Relaxed structures: Fr2HgF2Cl2

Films of Fr2HgF2Cl2 were cut with (001) or (100) faces. Each has the bulk's composition, and bare surfaces. Indices refer to the conventional cell of the ordered crystal (I4/mmm). The in-plane lattice was held at the bulk's, and all atoms relaxed.

Fr2HgF2Cl2 (I4/mmm), relaxed in r2SCAN+D3(BJ)-ATM:
{"group": "I4/mmm", "cell": {"a": 4.975, "c": 16.151}, "sites": [["Cl", "4e", 0, 0, 0.1534], ["F", "4c", 0, 0.5, 0], ["Fr", "4e", 0, 0, 0.378], ["Hg", "2a", 0, 0, 0]]}

The (001) surface of Fr2HgF2Cl2 (I4/mmm), 8.0 Å film, relaxed in HSE06:
7
Lattice="5.0489 0 0 0 5.0489 0 0 0 17.9025" pbc="T T F"
Cl 2.524 2.524 6.506
Fr 0 0 6.972
F 2.524 0 8.951
F 0 2.524 8.951
Hg 2.524 2.524 8.951
Fr 0 0 10.931
Cl 2.524 2.524 11.397

The (001) surface of Fr2HgF2Cl2 (I4/mmm), 8.0 Å film, relaxed in PBEsol:
7
Lattice="4.9622 0 0 0 4.9622 0 0 0 17.9025" pbc="T T F"
Cl 2.481 2.481 6.509
Fr 0 0 7.008
F 2.481 0 8.951
F 0 2.481 8.951
Hg 2.481 2.481 8.951
Fr 0 0 10.895
Cl 2.481 2.481 11.394

The (001) surface of Fr2HgF2Cl2 (I4/mmm), 8.0 Å film, relaxed in r2SCAN:
7
Lattice="5.0037 0 0 0 5.0037 0 0 0 17.9025" pbc="T T F"
Cl 2.502 2.502 6.485
Fr 0 0 6.984
F 2.502 0 8.951
F 0 2.502 8.951
Hg 2.502 2.502 8.951
Fr 0 0 10.918
Cl 2.502 2.502 11.417

The (001) surface of Fr2HgF2Cl2 (I4/mmm), 8.0 Å film, relaxed in r2SCAN+D3(BJ)-ATM:
7
Lattice="4.9751 0 0 0 4.9751 0 0 0 17.9025" pbc="T T F"
Cl 2.488 2.488 6.481
Fr 0 0 6.975
F 2.488 0 8.951
F 0 2.488 8.951
Hg 2.488 2.488 8.951
Fr 0 0 10.928
Cl 2.488 2.488 11.421

The (100) surface of Fr2HgF2Cl2 (I4/mmm), 9.9 Å film, relaxed in r2SCAN+D3(BJ)-ATM:
28
Lattice="16.1356 0 0 0 4.9751 0 0 0 20.4433" pbc="T T F"
F 0 0 6.435
Fr 2.019 2.488 6.413
Cl 5.686 2.488 6.441
Cl 10.45 2.488 6.441
Fr 14.117 2.488 6.413
Hg 8.068 2.488 6.718
F 8.068 0 7.035
F 0 2.488 8.669
Hg 0 0 8.822
Cl 2.527 0 8.791
Cl 13.609 0 8.791
Fr 6.055 0 9.091
Fr 10.081 0 9.091
F 8.068 2.488 9.255
F 0 0 11.188
Fr 2.013 2.488 11.353
Fr 14.122 2.488 11.353
Hg 8.068 2.488 11.621
Cl 5.541 2.488 11.652
Cl 10.595 2.488 11.652
F 8.068 0 11.774
F 0 2.488 13.409
Hg 0 0 13.725
Cl 2.382 0 14.003
Fr 6.049 0 14.03
Fr 10.086 0 14.03
Cl 13.754 0 14.003
F 8.068 2.488 14.008
